Relaxed crystal structures

Li3GaF6 (Ia-3), relaxed in r2SCAN+rVV10:
{"group": "Ia-3", "cell": {"a": 9.245}, "sites": [["Li", "24d", 0.2885, 0, 0.25], ["Ga", "8a", 0, 0, 0], ["F", "48e", 0.0783, 0.1283, 0.6391]]}

K3LaF6 (Ia-3), relaxed in r2SCAN+rVV10:
{"group": "Ia-3", "cell": {"a": 11.864}, "sites": [["K", "24d", 0.2833, 0, 0.25], ["La", "8a", 0, 0, 0], ["F", "48e", 0.0837, 0.1282, 0.6238]]}

Cs3LaF6 (Ia-3), relaxed in r2SCAN+rVV10:
{"group": "Ia-3", "cell": {"a": 12.895}, "sites": [["Cs", "24d", 0.2821, 0, 0.25], ["La", "8a", 0, 0, 0], ["F", "48e", 0.074, 0.1198, 0.6145]]}

Cs3YF6 (Ia-3), relaxed in r2SCAN+rVV10:
{"group": "Ia-3", "cell": {"a": 12.616}, "sites": [["Cs", "24d", 0.2836, 0, 0.25], ["Y", "8a", 0, 0, 0], ["F", "48e", 0.0665, 0.1159, 0.6103]]}

Rb3YF6 (Ia-3), relaxed in r2SCAN+rVV10:
{"group": "Ia-3", "cell": {"a": 12.073}, "sites": [["Rb", "24d", 0.2845, 0, 0.25], ["Y", "8a", 0, 0, 0], ["F", "48e", 0.0713, 0.1197, 0.6157]]}

Cs3GdF6 (Ia-3), relaxed in r2SCAN+rVV10:
{"group": "Ia-3", "cell": {"a": 12.695}, "sites": [["Cs", "24d", 0.2834, 0, 0.25], ["Gd", "8a", 0, 0, 0], ["F", "48e", 0.0684, 0.1173, 0.6115]]}

Rb3LuF6 (Ia-3), relaxed in r2SCAN+rVV10:
{"group": "Ia-3", "cell": {"a": 12}, "sites": [["Rb", "24d", 0.2853, 0, 0.25], ["Lu", "8a", 0, 0, 0], ["F", "48e", 0.0688, 0.1186, 0.6145]]}

Rb3LuF6 (C2/c), no spin, relaxed in r2SCAN+rVV10:
{"group": "C2/c", "cell": {"a": 21.62, "b": 6.59, "c": 10.736, "beta": 100.34}, "sites": [["Rb", "8f", 0.0517, 0.2542, 0.9334], ["Rb", "8f", 0.1485, 0.303, 0.6428], ["Rb", "8f", 0.1664, 0.1981, 0.3049], ["Lu", "4c", 0.25, 0.25, 0], ["Lu", "4e", 0, 0.218, 0.25], ["F", "8f", 0.0555, 0.222, 0.4333], ["F", "8f", 0.0571, 0.4387, 0.1818], ["F", "8f", 0.0587, 0.0214, 0.7039], ["F", "8f", 0.1722, 0.4384, 0.9226], ["F", "8f", 0.1808, 0.0379, 0.0324], ["F", "8f", 0.2505, 0.1119, 0.8203]]}

K3LuF6 (Ia-3), relaxed in r2SCAN+rVV10:
{"group": "Ia-3", "cell": {"a": 11.529}, "sites": [["K", "24d", 0.2859, 0, 0.25], ["Lu", "8a", 0, 0, 0], ["F", "48e", 0.073, 0.1224, 0.6192]]}

K3LuF6 (Ia-3), relaxed in r2SCAN:
{"group": "Ia-3", "cell": {"a": 11.605}, "sites": [["K", "24d", 0.2856, 0, 0.25], ["Lu", "8a", 0, 0, 0], ["F", "48e", 0.0728, 0.1212, 0.6193]]}

K3ScF6 (Ia-3), relaxed in r2SCAN:
{"group": "Ia-3", "cell": {"a": 11.402}, "sites": [["K", "24d", 0.2865, 0, 0.25], ["Sc", "8a", 0, 0, 0], ["F", "48e", 0.0678, 0.1178, 0.6157]]}

K3ScF6 (C2/c), no spin, relaxed in r2SCAN+rVV10:
{"group": "C2/c", "cell": {"a": 20.399, "b": 6.234, "c": 10.205, "beta": 100.25}, "sites": [["K", "8f", 0.0513, 0.2524, 0.9343], ["K", "8f", 0.1489, 0.3045, 0.6436], ["K", "8f", 0.1665, 0.1978, 0.3063], ["Sc", "4c", 0.25, 0.25, 0], ["Sc", "4e", 0, 0.2159, 0.25], ["F", "8f", 0.055, 0.2202, 0.4327], ["F", "8f", 0.058, 0.436, 0.1829], ["F", "8f", 0.0595, 0.0234, 0.705], ["F", "8f", 0.1716, 0.4376, 0.9232], ["F", "8f", 0.1822, 0.0333, 0.033], ["F", "8f", 0.2507, 0.1134, 0.8202]]}

K3ScF6 (Ia-3), relaxed in r2SCAN+rVV10:
{"group": "Ia-3", "cell": {"a": 11.33}, "sites": [["K", "24d", 0.2865, 0, 0.25], ["Sc", "8a", 0, 0, 0], ["F", "48e", 0.068, 0.1189, 0.6156]]}

K3MoF6 (Ia-3), relaxed in r2SCAN:
{"group": "Ia-3", "cell": {"a": 11.45}, "sites": [["K", "24d", 0.285, 0, 0.25], ["Mo", "8a", 0, 0, 0], ["F", "48e", 0.0718, 0.1192, 0.6158]]}

Na3ScF6 (Ia-3), relaxed in r2SCAN+rVV10:
{"group": "Ia-3", "cell": {"a": 10.273}, "sites": [["Na", "24d", 0.2875, 0, 0.25], ["Sc", "8a", 0, 0, 0], ["F", "48e", 0.0785, 0.128, 0.6277]]}

Na3ScF6 (P21/c), relaxed in r2SCAN+rVV10:
{"group": "P2_1/c", "cell": {"a": 5.498, "b": 5.772, "c": 9.592, "beta": 123.71}, "sites": [["Na", "2a", 0, 0, 0], ["Na", "4e", 0.2208, 0.0621, 0.7413], ["Sc", "2d", 0.5, 0, 0.5], ["F", "4e", 0.1448, 0.1798, 0.4435], ["F", "4e", 0.2486, 0.7125, 0.4203], ["F", "4e", 0.3972, 0.067, 0.2667]]}

Na3ScF6 (R-3), relaxed in r2SCAN+rVV10:
{"group": "R-3", "cell": {"a": 9.301, "c": 10.995}, "sites": [["Na", "18f", 0.0409, 0.2695, 0.2081], ["Sc", "3a", 0, 0, 0], ["Sc", "3b", 0, 0, 0.5], ["F", "18f", 0.0248, 0.1948, 0.4023], ["F", "18f", 0.1824, 0.1574, 0.1116]]}
